Relaxed structures: amorphous SiO2/HfO2 with an oxide layer of 50% In and 50% Mg

Each slab has the added oxide between SiO2 below and HfO2 above. Learned potentials melted, quenched and relaxed it. DFT then relaxed only its middle, for up to 12 steps.

A slab (Hf24In4Mg4O106Si24), relaxed in r2SCAN:
162
Lattice="10.5 0 0 0 10.5 0 0 0 29" pbc="T T F"
O 6.974 1.133 5.462
O 4.211 0.313 5.642
O 1.548 0.157 5.686
O 9.504 0.503 5.652
O 8.792 3.213 5.652
Si 8.408 1.641 6.05
O 10.424 8.464 6.179
Si 5.689 0.572 6.312
O 9.564 5.928 6.3
Si 0.152 10.073 6.345
Si 2.854 0.858 6.358
O 3.076 2.492 6.433
Si 8.686 4.574 6.597
O 7.142 5.053 6.578
O 6.045 9.573 6.807
Si 9.586 7.378 7.077
O 4.683 4.481 7.195
O 8.088 7.968 7.176
O 5.433 1.809 7.349
Si 4.251 2.934 7.495
Si 5.97 5.375 7.642
O 8.391 1.663 7.685
O 5.741 6.997 7.721
Si 6.633 8.383 7.719
O 2.651 0.529 7.968
O 0.504 2.255 8.023
O 0.215 10.229 7.981
O 9.149 4.119 8.091
Si 9.465 2.589 8.487
Si 1.196 0.878 8.602
O 10.138 7.206 8.61
O 3.826 2.789 9.034
O 6.43 4.784 9.078
O 6.766 9.087 9.162
O 2.314 4.858 9.894
O 1.364 0.608 10.133
O 9.508 2.325 10.152
Si 10.037 7.457 10.198
Si 3.253 3.568 10.313
Si 6.105 9.688 10.52
Si 6.028 4.678 10.638
O 10.384 8.968 10.605
O 6.464 0.761 10.652
O 4.51 9.431 10.698
O 8.605 7.067 10.848
O 0.559 6.466 10.903
O 3.102 7.246 10.883
O 4.506 4.382 10.985
Si 2.077 6 11
O 6.864 3.424 11.208
Si 0.843 10.093 11.247
O 2.561 2.594 11.307
O 6.258 6.124 11.371
Si 3.489 8.618 11.674
O 6.803 8.804 11.691
Si 6.778 1.902 11.776
Si 9.718 1.968 11.781
Si 7.33 7.28 11.796
O 2.125 9.444 11.972
O 10.442 0.545 12.167
O 8.243 1.694 12.396
O 2.202 5.351 12.515
O 10.484 3.034 12.763
O 5.709 1.741 12.947
Mg 1.998 3.267 12.93
O 4.101 8.28 13.139
O 7.425 7.052 13.403
O 0.453 6.863 13.916
O 3.634 2.957 13.969
Si 1.7 5.932 14.007
In 5.249 6.799 14.02
Si 4.681 1.738 14.189
O 4.027 0.267 14.314
Mg 9.145 7.046 14.387
O 1.458 4.458 14.758
O 3.054 6.431 14.786
In 10.465 2.899 14.955
O 5.49 5.043 15.064
O 9.096 8.828 15.327
Hf 3.461 9.237 15.386
O 1.569 1.791 15.489
O 1.449 9.192 15.462
O 5.467 2.091 15.57
O 8.593 2.58 15.592
In 3.547 4.239 15.585
O 5.324 8.221 15.589
In 7.253 4.158 15.704
O 8.624 5.79 15.748
Mg 7.146 9.158 15.835
Si 10.464 9.25 16.127
O 10.241 0.225 16.813
O 3.64 0.148 17.004
O 7.013 0.222 17.111
O 3.488 2.823 17.325
O 3.48 5.506 17.348
O 3.393 8.07 17.342
Hf 1.748 1.49 17.414
O 7.101 8.006 17.438
O 0.035 8.128 17.377
O 0.007 2.712 17.494
O 6.967 2.825 17.529
O 6.853 5.509 17.492
O 0.12 5.587 17.545
Hf 5.293 1.457 17.551
Hf 8.713 1.527 17.625
Hf 8.764 6.583 17.677
Hf 5.251 6.789 17.724
Hf 1.767 6.712 17.883
O 1.709 10.424 18.749
Hf 3.436 9.413 18.915
O 8.752 0.021 19.007
Hf 0.04 4.078 18.993
Hf 3.489 4.062 19.011
Hf 7.126 9.368 18.974
O 5.258 10.456 19.008
Hf 6.922 4.138 19.061
O 8.73 5.165 19.121
Mg 10.445 9.356 19.122
O 5.159 5.269 19.218
O 1.793 2.681 19.34
O 1.82 5.235 19.285
O 5.218 7.924 19.341
O 5.196 2.671 19.355
O 8.745 2.678 19.388
O 1.867 7.91 19.438
O 8.683 7.896 19.409
O -0.001 3.82 21.078
O 3.491 3.821 21.075
O 7.003 3.818 21.078
O 3.495 9.068 21.07
O 7.003 9.068 21.072
O 10.498 9.069 21.071
O 3.494 1.291 21.27
O 6.999 1.291 21.267
O 10.496 1.292 21.273
O 3.497 6.54 21.271
O 6.996 6.539 21.267
O 10.495 6.539 21.271
Hf 1.745 2.407 21.562
Hf 5.246 2.405 21.554
Hf 8.748 2.409 21.559
Hf 1.745 7.654 21.552
Hf 5.247 7.655 21.555
Hf 8.746 7.657 21.553
Hf 3.495 5.069 22.662
Hf 6.996 5.071 22.661
Hf 10.495 5.069 22.664
Hf 3.495 10.316 22.657
Hf 6.998 10.32 22.657
Hf 10.496 10.317 22.658
O 1.748 3.773 23.038
O 5.243 3.774 23.026
O 8.751 3.774 23.036
O 1.748 9.02 23.027
O 5.247 9.023 23.026
O 8.749 9.023 23.028
O 1.745 0.962 23.088
O 5.247 0.964 23.08
O 8.746 0.966 23.087
O 1.745 6.216 23.085
O 5.247 6.216 23.088
O 8.742 6.218 23.085

A slab (Hf24In4Mg4O106Si24), relaxed in r2SCAN:
162
Lattice="10.5 0 0 0 10.5 0 0 0 29" pbc="T T F"
O 3.003 5.303 5.421
O 2.218 7.992 5.454
O 0.328 6.162 5.654
O 0.389 10.054 5.691
O 3.007 0.001 5.984
O 3.948 2.685 5.975
Si 1.937 6.441 5.959
O 8.006 0.011 6.112
O 5.602 4.932 6.201
O 9.13 8.247 6.18
Si 1.809 9.397 6.216
Si 4.059 4.326 6.267
O 8.254 5.712 6.419
Si 9.542 6.713 6.532
Si 9.46 9.825 6.475
Si 3.913 1.186 6.693
O 5.473 0.71 6.849
Si 6.841 5.403 7.198
Si 6.946 0.243 7.355
O 2.064 6.485 7.584
O 3.537 4.511 7.748
O 1.465 8.93 7.779
O 6.519 6.773 8.022
O 9.767 10.467 7.965
O 3.166 1.264 8.139
O 10.076 6.903 8.059
O 6.835 9.361 8.225
O 7.665 1.368 8.307
O 7.048 4.171 8.254
Si 1.074 7.456 8.419
Si 9.141 1.09 8.981
Si 6.793 7.977 9.081
O 10.055 2.446 9.217
O 1.693 4.019 9.258
Si 3.288 4.301 9.295
Si 3.352 1.489 9.718
O 4.043 2.946 9.831
Si 7.366 4.233 9.896
O 1.258 7.226 9.981
O 5.412 8.249 9.969
Si 0.835 2.959 10.085
O 8.795 5.037 10.094
O 8.049 8.107 10.084
O 4.289 0.303 10.245
O 3.775 5.481 10.27
O 9.08 0.205 10.354
O 1.831 1.667 10.431
O 7.535 2.816 10.743
O 6.253 5.094 10.697
Si 5.153 9.583 10.897
Si 8.15 9.487 10.996
O 6.667 10.101 11.233
O 0.345 3.855 11.355
Si 9.629 4.944 11.493
Si 4.842 5.26 11.512
Si 1.111 7.313 11.596
O 10.163 6.428 12.012
O 1.135 8.842 11.998
Mg 0.012 10.435 12.106
O 9.03 9.118 12.248
O 4.312 9.234 12.216
Si 8.053 2.733 12.33
O 4.424 3.921 12.325
O 2.27 6.542 12.411
O 9.377 1.769 12.519
O 8.604 4.292 12.568
O 4.95 6.468 12.595
Hf 3.627 7.799 13.291
Mg 8.935 7.592 13.447
O 6.971 2.364 13.462
O 0.854 0.341 13.892
In 3.51 3.818 14.052
O 7.627 8.901 14.286
In 10.241 2.106 14.412
O 8.043 6.239 14.638
O 1.914 8.209 14.557
O 1.657 3.145 14.718
Si 1.091 9.584 14.913
O 4.581 8.213 15.097
O 9.455 3.841 15.18
O 10.041 9.048 15.175
O 8.557 0.854 15.293
Hf 6.524 1.984 15.407
Si 8.536 9.726 15.366
O 4.742 2.998 15.534
Si 8.329 4.918 15.585
In 6.582 7.648 15.553
O 3.364 5.311 15.652
O 5.486 0.332 15.767
O 6.876 4.156 15.83
Mg 2.191 6.926 16.078
O 1.917 10.124 16.195
Hf 1.697 3.939 16.583
O 7.853 9.189 16.738
Hf 4.128 9.685 16.689
Hf 5.091 4.661 16.835
O 8.71 5.532 17.02
O 0.956 5.662 17.012
O 6.006 6.511 17.195
O 3.099 7.954 17.433
O 6.96 1.945 17.521
O 0.499 2.801 17.601
O 3.275 3.686 17.837
O 3.365 0.639 17.965
Mg 1.502 0.001 18.086
O 10.064 7.666 18.147
O 5.488 9.131 18.129
In 7.133 10.498 18.226
O 10.054 0.177 18.412
Hf 9.858 5.75 18.522
O 5.669 4.246 18.662
Hf 6.514 7.454 19.082
Hf 10.053 2.081 19.201
Hf 3.354 2.181 19.168
O 8.847 3.755 19.17
Hf 6.941 2.957 19.329
Hf 2.745 7.55 19.318
O 7.866 9.016 19.475
Hf 9.905 8.957 19.503
O 1.515 9.107 19.514
O 1.345 6.214 19.719
O 8.212 6.396 19.697
O 4.728 6.806 19.742
O 8.207 1.277 19.788
O 1.467 1.495 19.755
O 5.115 1.591 19.761
O 3.097 2.517 21.397
O 6.594 2.518 21.393
O 10.095 2.519 21.394
O 3.098 7.765 21.381
O 6.601 7.768 21.38
O 10.104 7.765 21.378
O 3.101 5.235 21.58
O 6.599 5.239 21.573
O 10.099 5.238 21.578
O 3.099 10.49 21.585
O 6.598 10.492 21.588
O 10.101 10.492 21.582
Hf 1.349 1.106 21.876
Hf 4.848 1.107 21.881
Hf 8.35 1.107 21.877
Hf 1.351 6.353 21.86
Hf 4.849 6.354 21.859
Hf 8.35 6.356 21.858
Hf 3.1 3.77 22.979
Hf 6.598 3.774 22.974
Hf 10.097 3.771 22.976
Hf 3.099 9.014 22.968
Hf 6.6 9.016 22.97
Hf 10.101 9.014 22.966
O 8.347 2.477 23.35
O 1.349 7.717 23.336
O 4.853 7.722 23.332
O 8.352 7.723 23.332
O 1.345 2.472 23.351
O 4.85 2.475 23.354
O 1.349 4.915 23.394
O 4.851 4.92 23.394
O 8.346 4.921 23.392
O 1.349 10.159 23.398
O 4.846 10.162 23.403
O 8.352 10.163 23.398

A slab (Hf24In4Mg4O106Si24), relaxed in r2SCAN:
162
Lattice="10.5 0 0 0 10.5 0 0 0 28" pbc="T T F"
O 5.545 3.432 5.144
O 0.218 3.483 5.139
O 7.656 1.917 5.213
O 2.867 2.865 5.178
O 0.972 0.906 5.276
O 0.403 8.743 5.333
O 8.999 10.304 5.332
O 10.279 6.094 5.45
O 8.203 4.44 5.549
Si 1.363 2.436 5.666
Si 7.058 3.302 5.761
Si 9.795 4.607 5.9
O 2.228 7.192 5.862
Si 0.024 10.211 5.854
Si 4.264 2.882 6.024
Si 7.805 0.562 6.078
Si 0.621 7.326 6.073
O 6.435 10.212 6.074
O 4.045 9.175 6.323
O 4.459 1.349 6.552
Si 3.308 7.849 6.871
Si 5.028 10.358 6.856
O 4.31 6.599 7.161
O 1.403 2.57 7.288
O 6.815 3.069 7.332
O 4.238 3.925 7.281
O 10.083 4.404 7.511
O 0.079 10.281 7.492
O 8.265 0.832 7.623
O 2.075 5.135 7.693
O 0.199 7.421 7.657
Si 3.682 5.298 7.915
Si 1.043 3.939 8.088
O 2.537 8.238 8.26
O 5.268 10.115 8.435
Si 9.358 0.05 8.544
O 8.803 9.06 8.835
O 8.676 6.444 8.878
Si 9.673 7.676 8.872
Si 6.91 3.087 8.994
O 8.106 4.038 9.436
O 3.954 5.623 9.45
O 0.841 3.668 9.623
O 9.971 0.77 9.829
O 5.559 3.664 9.831
O 7.139 1.714 9.852
Si 2.659 8.413 9.878
Si 8.034 5.543 10.03
O 6.497 6.067 10.004
Si 4.977 10.13 10.023
O 10.391 7.689 10.302
O 1.662 9.668 10.297
O 4.051 0.841 10.359
Si 5.191 5.218 10.39
O 4.209 8.703 10.355
Si 0.678 0.355 10.828
Si 1.527 3.27 11.009
O 6.323 10.11 10.983
Mg 4.392 2.496 11.083
O 2.306 7.315 11.05
O 1.457 1.656 11.247
O 3.006 3.719 11.183
Si 6.958 1.068 11.354
O 8.619 5.536 11.521
O 4.872 5.447 11.93
O 0.483 3.873 12.106
Hf 0.531 8.178 12.054
O 5.918 1.996 12.24
O 0.024 10.142 12.154
O 8.236 0.935 12.324
In 3.978 7.213 12.526
O 9.476 7.555 13.098
O 2.183 8.185 13.399
Hf 8.812 5.64 13.493
O 5.762 7.78 13.517
Si 0.722 3.601 13.672
O 7.078 4.652 13.785
Hf 9.365 0.692 13.948
Mg 7.629 8.364 13.9
O 2.282 3.763 13.987
O 0.421 2.061 14.078
In 6.433 2.743 14.097
O 10.285 4.69 14.373
O 3.806 5.92 14.497
O 0.535 9.781 14.708
In 5.944 6.113 14.764
Si 3.434 4.382 14.89
Si 1.892 8.891 14.852
O 8.293 9.843 14.899
O 8.182 2.121 14.957
O 4.628 3.28 14.992
O 7.961 6.773 15.085
O 2.957 10.094 15.214
Mg 1.405 1.003 15.435
O 2.062 7.791 16.026
O 10.091 1.028 16.427
O 2.888 4.498 16.435
O 8.835 4.642 16.743
O 5.382 5.479 16.665
O 10.029 8.056 16.776
O 4.92 1.14 16.85
O 4.551 8.228 16.932
Hf 8.931 9.796 16.888
Mg 3.734 2.777 17.038
Hf 3.357 6.482 16.989
O 2.321 1.476 17.095
Hf 8.806 2.692 17.067
Hf 3.633 10.096 17.144
Hf 8.688 6.541 17.235
O 7.471 8.452 17.337
O 7.734 0.762 17.627
O 7.072 3.12 18.043
O 2.077 9.689 18.311
In 0.783 1.042 18.444
Hf 6.054 1.35 18.445
Hf 5.963 4.746 18.447
O 2.094 6.6 18.4
Hf 0.772 8.026 18.425
Hf 5.902 8.009 18.448
O 7.19 6.305 18.6
O 9.905 2.638 18.712
O 4.665 3.021 18.807
O 9.924 9.843 18.786
O 5.027 9.941 18.834
O 4.62 6.397 18.867
O 9.833 6.622 18.88
O 0.625 1.173 20.533
O 5.874 1.172 20.531
O 0.626 4.674 20.534
O 5.876 4.675 20.533
O 0.626 8.173 20.532
O 5.876 8.173 20.533
O 3.347 1.171 20.727
O 8.598 1.171 20.726
O 3.347 4.669 20.728
O 8.598 4.67 20.728
O 3.348 8.168 20.728
O 8.597 8.17 20.728
Hf 4.461 2.92 21.016
Hf 9.713 2.919 21.016
Hf 4.462 6.42 21.017
Hf 9.712 6.421 21.016
Hf 4.46 9.92 21.015
Hf 9.711 9.92 21.015
Hf 1.875 1.169 22.116
Hf 7.125 1.169 22.116
Hf 1.875 4.668 22.119
Hf 7.126 4.668 22.118
Hf 1.876 8.167 22.118
Hf 7.125 8.168 22.116
O 0.579 2.922 22.49
O 3.021 2.919 22.542
O 5.83 2.922 22.488
O 8.271 2.918 22.541
O 0.579 6.424 22.492
O 3.02 6.416 22.541
O 5.829 6.423 22.492
O 8.27 6.418 22.54
O 0.58 9.922 22.489
O 3.021 9.918 22.538
O 5.829 9.924 22.489
O 8.271 9.918 22.539

A slab (Hf24In4Mg4O106Si24), relaxed in r2SCAN:
162
Lattice="10.5 0 0 0 10.5 0 0 0 29" pbc="T T F"
O 1.528 5.65 5.494
O 10.086 7.745 5.593
O 4.692 8.739 5.634
O 2.846 0.21 5.742
O 2.357 2.89 5.695
O 7.409 8.107 5.681
O 0.362 1.265 5.769
O 3.949 4.829 6.118
O 2.122 8.178 6.113
Si 2.369 4.428 6.248
Si 0.961 7.053 6.175
O 8.904 10.155 6.162
Si 1.901 1.433 6.257
Si 8.849 8.543 6.314
Si 3.306 9.261 6.341
O 8.444 2.309 6.394
O 6.804 4.389 6.407
Si 5.981 8.136 6.445
Si 9.491 1.085 6.614
Si 5.364 5.053 6.888
O 5.612 6.641 6.928
Si 8.04 3.655 7.217
O 9.398 4.539 7.469
O 1.598 4.3 7.704
O 0.579 6.617 7.692
O 6.166 9.104 7.752
O 1.927 1.31 7.89
O 8.875 8.168 7.888
O 3.611 9.394 7.94
O 9.86 1.13 8.201
Si 0.256 5.11 8.207
O 5.057 4.369 8.319
O 7.438 3.297 8.695
Si 4.966 9.235 8.831
Si 0.757 1.27 9.006
Si 9.248 8.539 9.406
Si 6.253 4.13 9.456
O 4.693 7.77 9.582
O 0.06 5.14 9.784
O 2.181 6.678 9.872
O 0.696 10.349 9.891
O 5.229 10.39 9.882
O 0.905 2.531 9.979
O 6.815 5.525 10.081
O 10.272 7.665 10.188
O 8.253 9.4 10.251
Si 3.379 7.52 10.549
Si 0.746 6.377 10.558
O 5.664 3.268 10.677
O 2.797 8.994 10.842
O 2.581 0.995 11.179
Si 1.698 10.113 11.221
Si 1.892 2.476 11.284
O 3.132 3.495 11.276
In 5.912 6.544 11.547
O 3.946 6.769 11.835
Si 4.624 3.26 11.905
O 6.405 8.502 11.899
Si 7.82 9.328 11.907
In 5.045 10.432 11.897
O 0.843 6.069 12.083
O 7.282 0.293 12.402
O 1 2.61 12.581
O 8.978 8.572 12.626
O 1.056 9.888 12.632
O 4.831 1.9 12.724
O 9.024 3.633 12.99
O 4.882 4.461 12.986
O 3.933 10.005 13.522
Si 10.228 2.79 13.56
Si 1.314 6.196 13.657
O 2.384 5.001 13.894
O 2.004 7.603 13.879
O 9.736 1.313 14.133
Hf 7.649 1.265 14.274
Si 3.925 4.748 14.339
Hf 2.2 9.507 14.358
O 10.418 6.184 14.464
Mg 4.138 1.376 14.552
Mg 8.876 4.805 14.592
In 9.469 8.164 14.555
O 7.871 6.575 14.828
O 0.253 3.35 15.015
O 2.278 0.966 15.105
O 5.911 0.83 15.228
O 7.654 3.087 15.249
O 4.63 5.878 15.154
O 8.037 10.004 15.185
O 3.819 3.374 15.3
O 0.34 9.504 15.568
Hf 0.567 1.562 15.941
O 3.213 8.772 16.046
Mg 4.576 7.38 16.195
Si 7.752 6.915 16.41
O 6.454 7.931 16.621
Hf 6.666 10.052 16.706
O 9.146 7.738 16.76
In 6.903 3.533 17.101
O 9.629 1.004 17.226
Hf 3.132 3.763 17.221
O 7.768 5.541 17.269
O 2.09 5.376 17.383
O 1.388 2.649 17.548
Hf 10.132 9.429 17.526
O 1.562 0.057 17.6
O 5.032 4.455 17.73
O 6.501 1.511 17.751
O 4.843 10.049 17.766
Hf 3.012 9.104 17.95
O 8.173 9.771 18.046
O 4.096 7.392 18.253
O 1.164 8.113 18.455
O 3.564 2.367 18.733
O 8.32 3.097 18.674
Hf 8.445 1.161 19.039
Hf 5.041 1.007 19.145
Hf 1.667 1.349 19.122
Mg 8.544 4.995 19.111
Hf 1.493 6.216 19.08
Hf 4.991 5.874 19.189
O 10.331 0.323 19.586
O 10.384 5.304 19.6
O 3.201 5.195 19.735
O 3.184 10.477 19.658
O 6.766 0.253 19.831
O 6.758 5.314 19.758
O 1.528 1.314 21.33
O 5.029 1.312 21.332
O 8.531 1.315 21.331
O 1.531 6.562 21.329
O 5.03 6.563 21.327
O 8.529 6.565 21.329
O 1.533 4.036 21.525
O 5.031 4.036 21.526
O 8.531 4.037 21.525
O 1.536 9.287 21.527
O 5.032 9.286 21.527
O 8.531 9.288 21.526
Hf 3.282 5.151 21.813
Hf 6.782 5.151 21.813
Hf 10.282 5.151 21.812
Hf 3.284 10.401 21.817
Hf 6.782 10.402 21.816
Hf 10.283 10.401 21.814
Hf 1.532 2.564 22.914
Hf 5.032 2.566 22.916
Hf 8.532 2.566 22.914
Hf 1.533 7.814 22.913
Hf 5.031 7.813 22.914
Hf 8.531 7.815 22.913
O 3.28 1.273 23.286
O 6.781 1.273 23.286
O 10.282 1.269 23.286
O 3.282 3.714 23.343
O 6.782 3.713 23.34
O 10.282 3.71 23.337
O 3.284 6.522 23.283
O 6.78 6.521 23.284
O 10.28 6.519 23.284
O 3.282 8.963 23.345
O 6.781 8.962 23.342
O 10.282 8.959 23.337

A slab (Hf24In4Mg4O106Si24), relaxed in r2SCAN:
162
Lattice="10.5 0 0 0 10.5 0 0 0 28" pbc="T T F"
O 2.196 9.582 5.032
O 3.457 1.497 5.171
O 4.907 9.695 5.191
O 2.229 6.995 5.317
O 3.56 4.339 5.414
O 10.252 8.343 5.547
Si 3.481 10.419 5.602
Si 1.383 8.343 5.751
O 7.583 8.795 5.802
Si 3.714 2.834 6.101
Si 2.72 5.62 6.081
O 10.402 2.577 6.312
Si 6.082 9.27 6.267
O 9.355 0.16 6.387
O 1.267 4.969 6.402
Si 9.071 9.065 6.458
O 5.261 2.635 6.622
O 6.335 0.138 7.082
Si 0.986 3.529 7.076
O 5.471 8.047 7.131
Si 9.438 1.567 7.168
O 2.467 2.821 7.198
O 3.37 10.364 7.243
O 7.912 2.169 7.321
O 3.667 6.087 7.327
Si 6.341 1.71 7.438
O 1.453 8.596 7.357
O 9.073 8.654 8.047
Si 4.519 7.212 8.14
Si 2.511 9.425 8.261
O 0.241 3.894 8.449
O 10.253 1.353 8.562
O 9.43 6.233 8.788
O 3.45 8.221 8.851
O 5.819 1.905 8.958
O 5.315 6.444 9.258
Si 8.934 7.667 9.276
O 1.857 10.413 9.368
Si 10.367 5.07 9.505
Si 0.703 0.964 9.794
O 7.498 7.482 9.959
O 7.942 0.142 10.239
O 1.131 5.775 10.275
O 9.809 8.461 10.362
Si 6.375 6.405 10.466
O 1.202 2.313 10.56
O 9.736 4.136 10.73
In 6.269 1.261 10.76
O 6.677 4.879 10.832
Si 9.083 9.793 10.971
O 10.437 0.248 11.084
O 3.507 5.191 11.301
Si 0.327 3.266 11.56
Si 2.02 5.539 11.652
O 5.226 10.223 11.779
O 5.862 7.019 11.905
O 8.425 9.287 12.336
O 5.689 2.513 12.421
O 1.262 4.259 12.435
In 5.223 4.881 12.354
Mg 6.49 8.77 12.389
O 2.821 0.934 12.731
O 10.223 2.286 12.704
O 3.229 8.832 12.682
O 1.813 6.66 12.806
Si 3.952 10.271 12.812
Mg 0.927 0.372 12.91
O 0.653 8.946 13.313
Si 2.024 8.101 13.498
O 7.827 1.716 13.662
Si 6.575 2.751 13.772
O 6.99 4.312 13.806
O 4.069 4.101 14.008
Si 9.387 1.903 14.056
Mg 3.704 2.13 14.166
In 9.189 8.97 14.209
O 4.575 0.068 14.299
O 6.929 9.11 14.302
O 9.957 0.448 14.396
O 5.163 6.181 15.006
O 5.78 2.201 15.102
Mg 1.069 4.18 15.128
O 2.399 8.118 15.064
O 9.639 3.04 15.162
In 7.165 5.832 15.246
O 8.821 7.147 15.195
O 2.22 2.608 15.306
Si 4.024 5.075 15.316
Hf 6.173 10.315 15.518
O 2.512 5.537 15.707
O 4.436 4.223 16.751
O 7.406 4.227 16.834
O 5.113 9.194 16.816
O 7.922 9.478 16.767
O 7.537 1.489 16.881
O 0.312 6.456 16.893
Hf 2.06 7.502 16.895
O 0.373 8.943 16.895
O 0.499 1.266 17.035
O 4.11 1.419 17.02
O 0.571 3.802 17.096
Hf 9.368 2.506 17.247
O 6.995 7.025 17.171
Hf 9.18 7.772 17.189
Hf 2.207 2.352 17.26
Hf 5.818 2.589 17.253
O 4.101 7.012 17.385
Si 5.558 7.675 17.784
Hf 0.575 10.26 18.424
Hf 4.107 10.364 18.445
Hf 0.379 5.189 18.506
Hf 7.674 10.456 18.509
Hf 3.911 5.229 18.566
Hf 7.366 5.251 18.588
O 9.099 6.29 18.649
O 2.408 8.905 18.585
O 2.327 0.864 18.72
O 5.864 0.959 18.691
O 9.316 1.031 18.747
O 2.133 6.178 18.668
O 2.497 3.64 18.887
O 5.802 3.717 18.949
O 9.197 3.726 18.899
O 5.665 6.304 18.984
O 5.803 8.821 18.984
O 9.261 8.957 18.958
O 0.544 4.798 20.608
O 4.043 4.797 20.609
O 7.546 4.799 20.608
O 0.544 10.046 20.59
O 4.041 10.045 20.589
O 7.543 10.046 20.591
O 0.546 2.275 20.799
O 4.048 2.272 20.798
O 7.547 2.275 20.8
O 0.544 7.52 20.791
O 4.045 7.52 20.792
O 7.545 7.52 20.791
Hf 2.297 3.389 21.094
Hf 5.796 3.389 21.095
Hf 9.296 3.39 21.094
Hf 2.295 8.637 21.074
Hf 5.796 8.637 21.074
Hf 9.296 8.636 21.074
Hf 0.546 0.8 22.177
Hf 4.046 0.798 22.177
Hf 7.547 0.8 22.179
Hf 0.545 6.056 22.187
Hf 4.045 6.057 22.188
Hf 7.545 6.057 22.189
O 2.296 10.012 22.543
O 5.794 10.011 22.541
O 9.298 10.009 22.542
O 5.798 1.949 22.616
O 9.296 1.949 22.616
O 2.297 1.95 22.614
O 2.293 4.764 22.563
O 5.795 4.765 22.563
O 9.294 4.764 22.563
O 2.294 7.206 22.608
O 5.795 7.207 22.609
O 9.295 7.206 22.609

A slab (Hf24In4Mg4O106Si24), relaxed in r2SCAN:
162
Lattice="10.5 0 0 0 10.5 0 0 0 29" pbc="T T F"
O 2.8 1.732 5.432
O 3.78 4.45 5.525
O 2.109 9.531 5.665
O 5.702 6.305 5.78
O 2.849 6.98 5.857
Si 3.501 2.99 6.215
Si 4.111 5.93 6.176
O 8.087 7.658 6.251
Si 2.239 0.499 6.363
Si 1.842 8.138 6.506
O 0.204 7.961 6.563
O 4.866 2.257 6.705
O 8.111 5.045 6.653
Si 7.133 6.383 6.653
O 0.777 1.049 6.79
O 9.102 10.183 6.768
Si 9.228 8.556 7.02
O 8.94 2.442 7.078
Si 9.775 1.052 7.377
O 2.535 3.349 7.479
O 3.264 0.193 7.644
Si 8.142 3.76 7.678
O 4.159 5.885 7.8
O 6.579 3.515 7.956
O 2.259 8.384 8.075
Si 5.511 2.351 8.179
O 6.653 6.576 8.195
O 4.837 8.443 8.209
Si 3.508 9.333 8.538
Si 5.133 6.892 8.643
O 8.918 8.432 8.611
O 6.283 1.079 8.825
O 9.939 0.973 8.997
Si 2.794 3.078 9.048
O 4.367 2.756 9.248
O 8.663 4.085 9.189
O 1.782 1.946 9.543
O 2.42 4.381 9.894
O 3.285 9.653 10.064
Si 0.341 1.653 10.198
O 4.884 6.577 10.188
Si 8.701 8.621 10.172
Si 6.937 0.833 10.321
O 7.929 10.035 10.392
Si 8.633 3.545 10.69
O 7.684 2.221 10.767
O 10.248 8.542 10.781
O 10.146 2.96 10.87
O 7.973 7.352 10.883
O 0.75 5.987 10.998
Mg 1.652 9.574 10.961
Si 1.906 4.895 11.3
O 5.783 0.542 11.415
O 0.732 0.724 11.47
O 8.317 4.781 11.707
Si 4.588 6.454 11.772
Si 0.385 7.37 11.8
O 3.069 5.78 12.017
Si 8.27 6.373 12.168
O 5.454 5.171 12.307
O 1.638 8.181 12.341
O 1.66 3.765 12.496
O 4.698 7.777 12.591
Si 5.306 1.157 12.816
O 5.825 2.697 12.829
O 9.723 6.837 12.774
O 3.691 1.02 13.133
In 1.637 1.638 13.214
O 7.285 6.744 13.369
Si 5.449 4.104 13.509
Mg 3.186 8.39 13.561
O 5.858 0.508 14.197
In 2.389 5.003 14.15
O 1.166 10.428 14.271
O 4.081 3.91 14.374
O 2.905 6.851 14.715
O 6.378 4.548 14.764
Hf 6.892 6.486 15.244
Hf 3.994 0.748 15.347
O 2.336 2.026 15.287
O 3.775 9.286 15.278
Mg 7.297 1.283 15.4
O 8.821 10.271 15.422
O 0.91 4.5 15.469
O 0.182 7.882 15.529
O 8.463 2.783 15.625
O 8.63 5.613 15.799
Hf 0.375 9.822 15.928
O 7.287 8.167 16.226
O 5.412 1.966 16.277
Mg 4.997 3.978 16.308
Si 8.461 4.097 16.473
Hf 3.248 7.625 16.535
Hf 0.181 6.262 16.563
O 5.175 6.358 16.558
Si 8.085 9.489 16.64
Hf 1.364 2.981 16.779
O 0.309 1.149 17.153
O 2.024 6.249 17.214
O 7.068 0.101 17.255
O 1.901 9.11 17.316
O 3.21 3.639 17.351
O 9.892 4.192 17.365
O 7.123 4.284 17.434
O 3.703 0.48 17.474
O 9.397 9.193 17.591
Hf 5.501 1.006 18.169
O 4.077 8.079 18.429
O 10.1 6.675 18.489
In 5.788 6.943 18.565
O 1.008 2.935 18.921
Hf 3.037 9.724 18.982
Hf 10.251 1.24 19.092
O 5.421 2.687 19.126
O 7.473 7.862 19.105
O 8.77 2.71 19.322
In 3.265 4.24 19.297
Hf 7.069 3.763 19.42
Hf 10.242 4.616 19.361
Hf 9.234 8.361 19.416
O 4.788 0.001 19.738
O 5.148 5.284 19.669
O 1.361 0.112 19.767
O 8.857 10.426 19.782
O 1.545 5.316 19.873
O 8.377 5.281 19.879
O 3.224 3.975 21.448
O 6.724 3.974 21.45
O 3.225 9.224 21.449
O 6.724 9.225 21.449
O 10.223 9.226 21.448
O 10.224 3.976 21.451
O 3.225 1.251 21.644
O 6.725 1.252 21.646
O 10.224 1.252 21.645
O 3.225 6.502 21.646
O 6.726 6.501 21.646
O 10.226 6.504 21.642
Hf 1.473 0.14 21.93
Hf 4.975 0.139 21.933
Hf 8.473 0.14 21.933
Hf 1.474 5.39 21.933
Hf 4.974 5.389 21.933
Hf 8.475 5.389 21.933
Hf 3.225 2.725 23.032
Hf 6.724 2.726 23.034
Hf 10.225 2.725 23.034
Hf 3.225 7.975 23.033
Hf 6.726 7.974 23.033
Hf 10.225 7.974 23.031
O 1.478 4.02 23.406
O 4.971 4.02 23.406
O 8.471 4.021 23.408
O 1.473 9.27 23.404
O 4.974 9.269 23.406
O 8.473 9.27 23.406
O 1.474 1.579 23.456
O 4.974 1.579 23.457
O 8.475 1.581 23.458
O 1.473 6.829 23.458
O 4.975 6.829 23.458
O 8.477 6.829 23.458
